Relaxed surfaces of InMgAlS4 (Pnma)

Miller indices refer to the conventional cell with roughly a = 12.8 Å, b = 7.5 Å, c = 6.1 Å. A slab's termination, or an adsorbate's site, needn't be the most stable one. Unless it was free, the lattice is the bulk crystal's, which may come from another functional.

A (100) slab (4 Al, 4 In, 4 Mg and 16 S atoms), relaxed in r2SCAN+rVV10:
28
Lattice="6.0873 0 0 0 7.5437 0 0 0 26.6759" pbc="T T F"
S 1.448 0.155 7.969
S 1.448 3.617 7.969
Mg 2.358 5.658 8.639
S 4.676 1.886 8.853
Al 2.474 1.886 8.957
S 4.648 5.658 9.313
In 6.055 0.143 10.093
In 6.055 3.629 10.093
S 1.624 1.886 11.091
S 1.516 5.658 11.193
Al 3.737 5.658 11.437
S 4.72 3.854 12.336
S 4.72 7.462 12.336
Mg 3.218 1.886 13.141
Mg 0.174 5.658 13.534
S 1.676 0.082 14.34
S 1.676 3.69 14.34
Al 0.693 1.886 15.239
S 4.56 1.886 15.482
S 4.668 5.658 15.585
In 3.011 3.915 16.583
In 3.011 7.401 16.583
S 1.605 1.886 17.363
Al 5.518 5.658 17.719
S 1.632 5.658 17.823
Mg 5.402 1.886 18.036
S 4.492 3.927 18.707
S 4.492 7.389 18.707

A (121) slab (16 Al, 16 In, 16 Mg and 64 S atoms), relaxed in r2SCAN+rVV10:
112
Lattice="14.1511 0 0 -5.2372 13.3305 0 0 0 27.1351" pbc="T T F"
S 6.02 12.443 7.169
S 5.694 3.84 7.496
S 3.241 6.807 7.648
S 2.767 10.737 7.697
S 0.117 4.659 8.131
S -1.938 11.393 8.135
S -0.191 8.268 8.364
Mg 0.472 10.573 8.549
Al 4.389 12.091 8.528
Mg 7.353 11.174 8.676
S 2.619 1.743 8.758
Al 4.625 5.387 8.753
Al 12.23 4.622 8.89
In 3.946 8.849 8.884
In -2.41 9.06 9.006
In 0.163 2.287 9.07
S 11.695 2.535 9.124
In 6.955 2.55 9.062
S 9.03 9.144 9.203
S 10.952 6.354 9.344
Al -2.928 12.951 9.409
S 8.914 12.958 9.388
Mg 1.32 6.471 9.46
S 8.58 0.583 9.677
S 5.995 6.945 9.757
Mg 8.428 6.548 9.955
S 5.379 10.636 10.099
S 8.447 4.046 10.446
S 3.279 4.799 10.533
S 0.574 11.349 10.893
S 2.639 8.218 10.959
S 5.592 1.933 11.116
Mg 10.22 2.182 11.198
Mg 3.061 2.338 11.254
Al 9.434 9.224 11.436
S 0.524 2.52 11.591
S -2.45 9.245 11.551
S -2.591 13.001 11.676
S -0.058 6.2 11.815
In 4.523 6.593 11.887
In 1.963 13.314 11.882
In -2.581 6.654 11.975
In -5.155 13.29 11.961
Al 7.104 3.33 12.141
Al 1.862 9.957 12.114
S 11.59 0.251 12.242
S 9.022 7.165 12.28
S 11.384 4.108 12.573
S 8.389 10.827 12.553
Al -0.49 4.172 12.686
Mg 5.802 10.984 12.663
Mg -1.216 11.124 12.776
S 3.33 11.432 13.031
S 8.423 1.865 13.192
S 6.082 4.97 13.213
S 5.734 8.469 13.28
S 3.109 2.666 13.943
S 0.561 9.393 13.855
S 0.213 12.891 13.922
S 2.965 6.429 14.104
Al 12.022 0.359 14.449
Mg 7.512 6.737 14.359
Mg 0.493 6.877 14.472
S 0.149 0.422 14.562
S -2.094 7.034 14.582
S -0.057 4.28 14.893
S -2.727 10.696 14.855
Al 4.428 1.201 14.994
Al 4.434 7.904 15.021
In 11.45 4.572 15.174
In 8.877 11.208 15.16
In 1.773 11.269 15.248
In 4.332 4.547 15.253
S 6.353 11.661 15.32
S 11.008 2.011 15.544
S 8.887 4.861 15.459
S 8.745 8.616 15.585
Al -3.138 8.638 15.699
Mg 8.471 2.193 15.881
Mg 1.312 2.349 15.937
S 5.94 2.597 16.019
S 5.721 6.512 16.243
S 3.656 9.643 16.176
S 3.016 13.062 16.602
S 3.085 0.485 16.689
S 0.916 7.225 17.036
Mg -2.133 11.313 17.18
S 0.301 10.917 17.378
S 2.953 3.948 17.458
Al 9.223 4.911 17.726
S 11.532 4.903 17.747
Mg 4.976 11.39 17.675
S 9.495 11.507 17.791
S -2.735 8.717 17.933
S -0.163 1.996 18.011
In 4.577 1.98 18.073
In 11.369 2.244 18.065
In 8.705 8.801 18.129
Al 8.217 13.239 18.245
In 2.349 9.013 18.251
S 8.913 2.788 18.378
Al 1.671 12.475 18.382
Mg -1.058 6.687 18.459
Al 1.906 5.771 18.607
Mg 5.824 7.288 18.586
S 6.486 9.593 18.771
S 8.233 6.468 19
S 6.179 13.202 19.004
S 3.528 7.124 19.438
S 3.054 11.054 19.487
S 5.839 0.691 19.639
S 0.275 5.418 19.966

A (011) slab (12 Al, 12 In, 12 Mg and 48 S atoms), relaxed in r2SCAN+rVV10:
84
Lattice="9.6934 0 0 0 12.7749 0 0 0 28.8058" pbc="T T F"
S 1.509 1.026 6.901
S 5.768 11.736 7.257
In 3.463 12.611 7.621
S 7.886 2.191 8.453
S 2.866 4.31 8.459
S 7.997 8.744 8.453
Al 0.218 1.215 8.718
Mg 5.695 9.627 8.724
S 2.851 10.437 8.788
Mg 0.43 9.854 9.074
Al 4.665 5.281 9.166
In 6.701 0.158 9.349
S 8.893 5.405 9.438
S 4.465 7.416 9.502
S 9.157 11.986 9.597
S 4.226 0.903 9.833
In 1.552 5.902 9.878
Al 8.468 7.472 10.204
Al 3.74 11.561 10.571
S 0.926 2.151 10.709
Mg 8.262 3.362 10.753
S 5.691 4.242 10.782
S 0.887 8.189 10.826
S 5.805 10.789 10.897
Mg 3.343 2.913 11.001
S 7.312 1.234 11.857
In 9.622 0.092 11.987
S 2.594 5.143 12.026
In 4.89 6.532 11.975
S 7.212 7.595 12.086
S 2.26 11.577 12.215
S 8.84 4.239 13.234
Mg 1.492 9.349 13.232
Mg 6.378 9.816 13.205
S 8.837 10.636 13.211
S 3.966 8.566 13.269
S 3.958 2.11 13.362
Al 5.997 1.178 13.647
Al 1.118 5.2 13.711
In 7.78 6.349 14.34
S 0.471 0.909 14.415
S 5.306 5.497 14.377
S 0.553 7.297 14.39
S 5.412 11.885 14.428
In 2.938 12.736 14.466
Al 9.6 11.588 15.095
Al 4.72 7.565 15.159
S 6.759 8.498 15.444
S 6.751 2.179 15.536
Mg 9.226 2.962 15.574
Mg 4.339 3.429 15.601
S 1.881 4.249 15.595
S 1.877 10.627 15.572
S 8.457 5.189 16.591
S 3.506 1.208 16.72
In 5.827 0.145 16.831
In 1.095 6.479 16.818
S 8.123 11.531 16.78
S 3.406 7.621 16.949
Mg 7.374 9.3 17.804
S 4.912 4.401 17.909
S 0.137 1.802 17.98
S 5.026 10.629 18.024
S 0.097 8.538 18.097
Mg 2.456 9.749 18.053
Al 6.977 5.173 18.235
Al 2.249 1.085 18.602
In 9.166 12.289 18.928
S 6.491 7.291 18.973
S 1.561 5.598 19.209
S 6.252 1.029 19.304
S 1.824 11.792 19.368
In 4.017 6.546 19.457
Al 6.053 11.668 19.64
Mg 0.594 3.467 19.731
S 7.867 4.05 20.018
Mg 5.022 3.24 20.082
Al 0.806 7.603 20.088
S 7.851 10.697 20.347
S 2.721 2.357 20.353
S 2.831 8.579 20.353
In 7.255 6.224 21.184
S 4.949 5.349 21.549
S 9.209 7.414 21.905

A (211) slab (12 Al, 12 In, 12 Mg and 48 S atoms), relaxed in r2SCAN+rVV10 with the first 34 atoms held:
84
Lattice="9.6934 0 0 -2.0479 15.9049 0 0 0 26.8447" pbc="T T F"
In 3.823 2.822 11.249
In 2.799 10.775 11.249
S 4.698 5.279 11.524
S -1.167 13.235 11.518
Al -0.922 8.869 11.839
S 1.502 3.86 11.861
Mg 7.179 5.9 12.092
S 5.12 11.661 12.065
Mg 2.332 6.252 12.354
S 9.215 0.708 12.579
S 3.277 8.611 12.646
S -0.148 6.977 12.783
S 3.68 14.934 12.778
Al 3.721 0.011 13.06
In 6.758 1.411 13.152
Al 0.102 2.811 13.244
In 5.734 9.363 13.152
S 7.788 3.793 13.526
S 1.923 11.75 13.52
S 4.301 2.114 13.725
S 8.191 10.116 13.658
Mg -0.558 12.475 13.95
S 6.349 7.066 14.239
Mg 4.289 12.827 14.211
S 0.273 14.867 14.443
Al 2.697 9.858 14.465
S 2.941 5.492 14.786
S 6.77 13.448 14.78
In 0 0 15.054
In -1.024 7.952 15.054
S 0.876 2.456 15.329
S 4.704 10.413 15.323
Al 4.948 6.047 15.644
S 7.373 1.037 15.666
S 6.957 3.457 7.06
S 0.78 10.903 7.158
S 8.375 7.909 7.409
In 7.27 5.745 7.78
S 5.073 6.879 7.949
Al 2.574 11.412 8.225
Mg 0.84 8.503 8.34
Mg 6.427 8.924 8.658
S 3.349 3.527 8.758
S 7.04 11.402 8.774
S -0.068 1.795 8.929
S 3.795 9.824 9.009
Al 7.622 2.826 9.075
In 0.956 4.041 9.424
Al 3.915 5.644 9.383
In -0.325 11.917 9.397
S 1.822 6.549 9.613
S 2.157 13.014 9.698
S 5.808 14.615 9.696
S 8.207 4.86 10.007
Mg 3.513 15.255 10.345
S 0.525 9.799 10.474
Mg -1.705 15.719 10.461
S 6.172 1.804 10.55
Al 6.482 12.703 10.552
S 2.968 0.321 10.946
S 6.783 8.262 11.022
S 1.352 8.758 15.842
Mg 8.225 3.564 15.927
Mg 3.338 3.198 16.102
S 5.826 4.161 16.501
S 3.302 13.753 16.524
Al 3.602 15.891 16.547
S -0.466 5.74 16.574
S -0.143 12.068 16.674
In 0.843 14.511 16.871
Al 7.43 13.014 16.993
In 1.982 6.496 17.232
S 7.714 8.754 17.29
S 3.929 0.979 17.391
S 4.447 7.499 17.397
Mg 5.607 9.916 17.507
S -1.523 15.149 17.528
Mg 0.169 9.825 17.731
S 2.863 4.427 18.417
Al 8.504 6.907 18.433
S 6.16 12.009 18.438
In 5.148 5.368 18.665
S 0.765 7.807 19.147
S 7.152 5.893 19.889
